Relaxed surfaces of Y12PdSe5Bi6 (C2/m)

Miller indices refer to the conventional cell with roughly a = 7.5 Å, b = 12.9 Å, c = 14.8 Å, beta = 109.7°. A slab's termination, or an adsorbate's site, needn't be the most stable one. Unless it was free, the lattice is the bulk crystal's, which may come from another functional.

A (132) slab (18 Bi, 3 Pd, 15 Se and 36 Y atoms), relaxed in RPBE:
72
Lattice="13.0369 0 0 -4.3423 17.2577 0 0 0 21.699" pbc="T T F"
Bi 3.259 3.184 7.442
Bi 3.257 11.831 7.446
Bi 7.612 11.829 7.446
Bi -1.083 11.854 7.418
Bi 7.609 3.229 7.452
Bi 11.949 3.227 7.454
Se 3.268 16.167 7.74
Se 7.604 16.166 7.743
Se -1.078 7.567 7.796
Se 3.26 7.56 7.83
Se 7.601 7.575 7.805
Y -3.273 14.107 7.83
Y 1.107 14.109 7.827
Y 1.093 5.467 7.903
Y 5.425 5.464 7.902
Y 9.781 5.503 7.886
Y 5.435 14.071 7.865
Y 1.053 0.997 8.009
Y 5.467 0.998 8.011
Pd -1.082 16.227 7.96
Y 9.778 0.984 8.128
Y 1.077 9.635 8.061
Y 5.43 9.63 8.061
Y 9.797 9.634 8.061
Se 1.075 1.092 10.849
Pd 9.778 1.094 10.85
Y 7.672 3.093 10.85
Y 11.888 3.088 10.85
Se 1.088 9.723 10.85
Se 5.432 9.699 10.847
Y 3.265 11.722 10.828
Y 7.596 11.733 10.824
Y -1.077 11.752 10.801
Bi -3.283 14.042 10.824
Bi 1.118 14.042 10.822
Bi 5.43 14.005 10.844
Y -1.083 16.313 10.796
Y 3.325 16.358 10.85
Y 7.541 16.353 10.849
Se 5.443 1.096 10.85
Y 3.259 3.133 10.903
Bi 1.058 5.404 10.877
Bi 5.459 5.404 10.875
Bi 9.783 5.441 10.855
Y -1.089 7.724 10.871
Y 3.254 7.694 10.898
Y 7.617 7.713 10.875
Se 9.782 9.747 10.852
Y 9.777 1.204 13.571
Y 1.099 9.811 13.638
Y 5.416 9.812 13.638
Y 9.784 9.816 13.638
Y 1.052 1.191 13.688
Y 5.465 1.191 13.69
Pd 3.259 3.218 13.739
Y 9.778 5.375 13.834
Y 5.432 13.943 13.813
Y -3.248 13.982 13.797
Y 1.083 13.979 13.796
Y 1.07 5.336 13.872
Y 5.45 5.339 13.869
Se -1.084 11.885 13.869
Se 3.255 11.879 13.903
Se 7.612 11.871 13.894
Se 7.609 3.28 13.956
Se 11.946 3.279 13.959
Bi 3.264 16.219 14.245
Bi 7.604 16.217 14.247
Bi -1.081 7.615 14.253
Bi 3.259 7.592 14.281
Bi 7.601 7.617 14.253
Bi -1.083 16.261 14.257

A (132) slab with N added as an adsorbate (18 Bi, 1 N, 3 Pd, 15 Se and 36 Y atoms), relaxed in RPBE with the first 48 atoms held:
73
Lattice="13.0369 0 0 -4.3423 17.2577 0 0 0 21.699" pbc="T T F"
Bi 3.259 3.184 6.192
Bi 7.609 3.229 6.202
Bi 11.949 3.227 6.204
Bi 3.257 11.831 6.196
Bi 7.612 11.829 6.196
Bi -1.083 11.854 6.168
Se -1.078 7.567 6.546
Se 3.268 16.167 6.49
Se 7.604 16.166 6.493
Y 9.781 5.503 6.636
Se 3.26 7.56 6.58
Se 7.601 7.575 6.555
Y -3.273 14.107 6.58
Y 1.107 14.109 6.577
Y 5.435 14.071 6.615
Y 1.093 5.467 6.653
Y 5.425 5.464 6.652
Pd -1.082 16.227 6.71
Y 1.053 0.997 6.759
Y 5.467 0.998 6.761
Y 1.077 9.635 6.811
Y 5.43 9.63 6.811
Y 9.797 9.634 6.811
Y 9.778 0.984 6.878
Y -1.083 16.313 9.546
Se 1.075 1.092 9.599
Se 5.443 1.096 9.6
Pd 9.778 1.094 9.6
Y 7.672 3.093 9.6
Y 11.888 3.088 9.6
Bi 1.058 5.404 9.627
Bi 5.459 5.404 9.625
Bi 9.783 5.441 9.605
Y -1.089 7.724 9.621
Y 3.254 7.694 9.648
Y 7.617 7.713 9.625
Se 1.088 9.723 9.6
Se 5.432 9.699 9.597
Se 9.782 9.747 9.602
Y 3.265 11.722 9.578
Y 7.596 11.733 9.574
Y -1.077 11.752 9.551
Bi -3.283 14.042 9.574
Bi 1.118 14.042 9.572
Bi 5.43 14.005 9.594
Y 3.325 16.358 9.6
Y 7.541 16.353 9.599
Y 3.259 3.133 9.653
Y 9.7 1.124 12.315
Y 5.478 1.194 12.443
Y 1.082 9.786 12.401
Y 5.356 9.799 12.39
Y 9.768 9.816 12.395
Pd 3.528 3.197 12.478
Y 1.03 13.966 12.545
Y 0.967 1.356 12.641
Se 11.637 3.274 12.557
Y 5.435 5.271 12.602
Y 9.707 5.451 12.585
Se -1.112 11.883 12.616
Se 3.216 11.865 12.646
Se 7.584 11.855 12.641
Y 5.427 13.914 12.569
Y -3.278 13.99 12.556
Se 7.648 3.274 12.699
Y 0.974 5.111 12.761
Bi -1.113 16.275 12.949
Bi 3.219 7.541 12.985
Bi -1.116 7.636 13.023
Bi 7.547 7.651 12.992
Bi 3.231 16.153 12.988
Bi 7.553 16.178 13.031
N 1.714 3.21 13.358

A (132) slab with N added as an adsorbate (18 Bi, 1 N, 3 Pd, 15 Se and 36 Y atoms), relaxed in RPBE with the first 48 atoms held:
73
Lattice="13.0369 0 0 -4.3423 17.2577 0 0 0 21.699" pbc="T T F"
Bi 3.259 3.184 6.192
Bi 7.609 3.229 6.202
Bi 11.949 3.227 6.204
Bi 3.257 11.831 6.196
Bi 7.612 11.829 6.196
Bi -1.083 11.854 6.168
Se -1.078 7.567 6.546
Se 3.268 16.167 6.49
Se 7.604 16.166 6.493
Y 9.781 5.503 6.636
Se 3.26 7.56 6.58
Se 7.601 7.575 6.555
Y -3.273 14.107 6.58
Y 1.107 14.109 6.577
Y 5.435 14.071 6.615
Y 1.093 5.467 6.653
Y 5.425 5.464 6.652
Pd -1.082 16.227 6.71
Y 1.053 0.997 6.759
Y 5.467 0.998 6.761
Y 1.077 9.635 6.811
Y 5.43 9.63 6.811
Y 9.797 9.634 6.811
Y 9.778 0.984 6.878
Y -1.083 16.313 9.546
Se 1.075 1.092 9.599
Se 5.443 1.096 9.6
Pd 9.778 1.094 9.6
Y 7.672 3.093 9.6
Y 11.888 3.088 9.6
Bi 1.058 5.404 9.627
Bi 5.459 5.404 9.625
Bi 9.783 5.441 9.605
Y -1.089 7.724 9.621
Y 3.254 7.694 9.648
Y 7.617 7.713 9.625
Se 1.088 9.723 9.6
Se 5.432 9.699 9.597
Se 9.782 9.747 9.602
Y 3.265 11.722 9.578
Y 7.596 11.733 9.574
Y -1.077 11.752 9.551
Bi -3.283 14.042 9.574
Bi 1.118 14.042 9.572
Bi 5.43 14.005 9.594
Y 3.325 16.358 9.6
Y 7.541 16.353 9.599
Y 3.259 3.133 9.653
N 3.258 2.526 11.883
Y 9.769 1.176 12.313
Y 1.413 1.406 12.381
Y 5.112 1.417 12.38
Y 1.107 9.789 12.381
Y 5.417 9.799 12.382
Y 9.776 10.045 12.359
Pd 3.261 4.511 12.468
Y -3.297 14.035 12.55
Y 1.145 13.975 12.547
Y 9.777 5.402 12.575
Y 0.722 5.612 12.618
Y 5.799 5.61 12.616
Se -1.042 11.958 12.618
Se 7.554 11.961 12.649
Y 5.415 14.049 12.569
Se 7.59 3.329 12.717
Se 11.97 3.327 12.717
Se 3.271 11.859 12.661
Bi -1.067 16.232 13.039
Bi 3.196 16.304 12.97
Bi 7.655 16.308 12.959
Bi 3.263 7.472 13.058
Bi -1.247 7.82 13.087
Bi 7.767 7.819 13.092

A (10-2) slab (18 Bi, 3 Pd, 15 Se and 36 Y atoms), relaxed in RPBE:
72
Lattice="13.0372 0 0 0 17.2606 0 0 0 21.7017" pbc="T T F"
Bi 2.179 8.548 7.447
Bi 10.858 8.548 7.447
Bi 6.519 8.574 7.42
Bi 6.519 17.162 7.444
Bi 2.17 17.206 7.456
Bi 10.867 17.206 7.456
Se 2.168 12.885 7.743
Se 10.869 12.885 7.743
Se 2.179 4.293 7.805
Se 6.519 4.271 7.825
Se 10.858 4.293 7.805
Y 4.33 10.829 7.828
Y 8.707 10.829 7.828
Y 0 2.219 7.886
Y 4.356 2.185 7.905
Y 8.681 2.185 7.905
Y 0 10.788 7.869
Pd 6.519 12.946 7.963
Y 4.314 14.974 8.012
Y 8.724 14.974 8.012
Y 0 6.349 8.062
Y 4.368 6.353 8.062
Y 8.669 6.353 8.062
Y 0 14.962 8.133
Y 2.176 8.452 10.825
Y 6.519 8.458 10.806
Y 10.861 8.452 10.825
Bi 0 10.721 10.847
Bi 4.324 10.761 10.823
Bi 8.713 10.761 10.823
Y 6.519 13.037 10.799
Y 2.108 13.072 10.85
Y 10.929 13.072 10.85
Bi 4.324 2.122 10.879
Bi 8.713 2.122 10.879
Bi 0 2.162 10.855
Y 2.176 4.431 10.876
Y 6.519 4.425 10.896
Y 10.861 4.431 10.876
Se 0 6.441 10.851
Se 4.349 6.441 10.851
Se 8.688 6.441 10.851
Pd 0 15.072 10.851
Se 4.332 15.072 10.851
Se 8.705 15.072 10.851
Y 2.108 17.072 10.852
Y 6.519 17.107 10.903
Y 10.929 17.072 10.852
Y 0 6.534 13.639
Y 4.368 6.53 13.639
Y 8.669 6.53 13.639
Y 0 15.182 13.568
Y 4.314 15.169 13.69
Y 8.724 15.169 13.69
Pd 6.519 17.197 13.739
Y 0 2.095 13.833
Y 0 10.664 13.816
Y 4.356 10.698 13.797
Y 8.681 10.698 13.797
Y 4.33 2.054 13.874
Y 8.707 2.054 13.874
Se 2.179 8.59 13.896
Se 6.519 8.612 13.877
Se 10.858 8.59 13.896
Se 2.168 17.258 13.959
Se 10.869 17.258 13.959
Bi 2.17 12.937 14.245
Bi 10.867 12.937 14.245
Bi 2.179 4.335 14.255
Bi 6.519 4.309 14.282
Bi 10.858 4.335 14.255
Bi 6.519 12.982 14.258

A (10-2) slab with N added as an adsorbate (18 Bi, 1 N, 3 Pd, 15 Se and 36 Y atoms), relaxed in RPBE with the first 48 atoms held:
73
Lattice="13.0372 0 0 0 17.2606 0 0 0 21.7017" pbc="T T F"
Bi 2.179 8.548 6.197
Bi 10.858 8.548 6.197
Bi 6.519 8.574 6.17
Bi 2.17 17.206 6.206
Bi 6.519 17.162 6.194
Bi 10.867 17.206 6.206
Se 2.168 12.885 6.493
Se 10.869 12.885 6.493
Y 0 2.219 6.636
Se 2.179 4.293 6.555
Se 6.519 4.271 6.575
Se 10.858 4.293 6.555
Y 0 10.788 6.619
Y 4.33 10.829 6.578
Y 8.707 10.829 6.578
Y 4.356 2.185 6.655
Y 8.681 2.185 6.655
Pd 6.519 12.946 6.713
Y 0 6.349 6.812
Y 4.368 6.353 6.812
Y 8.669 6.353 6.812
Y 4.314 14.974 6.762
Y 8.724 14.974 6.762
Y 0 14.962 6.883
Y 6.519 13.037 9.549
Bi 4.324 2.122 9.629
Bi 8.713 2.122 9.629
Bi 0 2.162 9.605
Y 2.176 4.431 9.626
Y 6.519 4.425 9.646
Y 10.861 4.431 9.626
Se 0 6.441 9.601
Se 4.349 6.441 9.601
Se 8.688 6.441 9.601
Y 2.176 8.452 9.575
Y 6.519 8.458 9.556
Y 10.861 8.452 9.575
Bi 0 10.721 9.597
Bi 4.324 10.761 9.573
Bi 8.713 10.761 9.573
Y 2.108 13.072 9.6
Y 10.929 13.072 9.6
Pd 0 15.072 9.601
Se 4.332 15.072 9.601
Se 8.705 15.072 9.601
Y 2.108 17.072 9.602
Y 10.929 17.072 9.602
Y 6.519 17.107 9.653
Y 12.961 15.102 12.311
Y 4.346 6.504 12.402
Y 8.62 6.52 12.393
Y 13.02 6.53 12.394
Y 8.736 15.172 12.445
Y 8.64 10.681 12.546
Pd 6.786 17.174 12.478
Y 8.694 1.987 12.605
Y 12.967 2.166 12.585
Se 2.164 8.578 12.639
Se 6.481 8.6 12.624
Se 10.819 8.576 12.644
Y 13.026 10.632 12.57
Y 4.325 10.707 12.555
Y 4.225 15.331 12.643
Se 1.86 17.25 12.557
Se 10.907 17.249 12.699
Y 4.235 1.829 12.762
Bi 6.481 4.261 12.988
Bi 2.142 4.351 13.019
Bi 10.804 4.365 12.995
Bi 2.118 12.897 13.031
Bi 10.833 12.872 12.983
Bi 6.491 12.992 12.95
N 4.973 17.186 13.357

A (10-2) slab with N added as an adsorbate (18 Bi, 1 N, 3 Pd, 15 Se and 36 Y atoms), relaxed in RPBE with the first 48 atoms held:
73
Lattice="13.0372 0 0 0 17.2606 0 0 0 21.7017" pbc="T T F"
Bi 2.179 8.548 6.197
Bi 10.858 8.548 6.197
Bi 6.519 8.574 6.17
Bi 2.17 17.206 6.206
Bi 6.519 17.162 6.194
Bi 10.867 17.206 6.206
Se 2.168 12.885 6.493
Se 10.869 12.885 6.493
Y 0 2.219 6.636
Se 2.179 4.293 6.555
Se 6.519 4.271 6.575
Se 10.858 4.293 6.555
Y 0 10.788 6.619
Y 4.33 10.829 6.578
Y 8.707 10.829 6.578
Y 4.356 2.185 6.655
Y 8.681 2.185 6.655
Pd 6.519 12.946 6.713
Y 0 6.349 6.812
Y 4.368 6.353 6.812
Y 8.669 6.353 6.812
Y 4.314 14.974 6.762
Y 8.724 14.974 6.762
Y 0 14.962 6.883
Y 6.519 13.037 9.549
Bi 4.324 2.122 9.629
Bi 8.713 2.122 9.629
Bi 0 2.162 9.605
Y 2.176 4.431 9.626
Y 6.519 4.425 9.646
Y 10.861 4.431 9.626
Se 0 6.441 9.601
Se 4.349 6.441 9.601
Se 8.688 6.441 9.601
Y 2.176 8.452 9.575
Y 6.519 8.458 9.556
Y 10.861 8.452 9.575
Bi 0 10.721 9.597
Bi 4.324 10.761 9.573
Bi 8.713 10.761 9.573
Y 2.108 13.072 9.6
Y 10.929 13.072 9.6
Pd 0 15.072 9.601
Se 4.332 15.072 9.601
Se 8.705 15.072 9.601
Y 2.108 17.072 9.602
Y 10.929 17.072 9.602
Y 6.519 17.107 9.653
N 6.519 16.505 11.88
Y 0 15.152 12.308
Y 4.37 6.507 12.382
Y 8.667 6.507 12.382
Y 0 6.777 12.359
Y 4.667 15.393 12.383
Y 8.37 15.393 12.383
Pd 6.519 1.227 12.471
Y 4.333 10.704 12.548
Y 8.704 10.704 12.548
Y 0 2.123 12.575
Y 3.98 2.331 12.619
Y 9.058 2.331 12.619
Se 6.519 8.584 12.636
Y 0 10.82 12.571
Se 2.189 0.045 12.715
Se 10.848 0.045 12.715
Se 2.207 8.679 12.65
Se 10.83 8.679 12.65
Bi 2.25 13.028 12.956
Bi 10.787 13.028 12.956
Bi 6.519 4.19 13.056
Bi 2.009 4.54 13.088
Bi 11.028 4.54 13.088
Bi 6.519 12.959 13.052
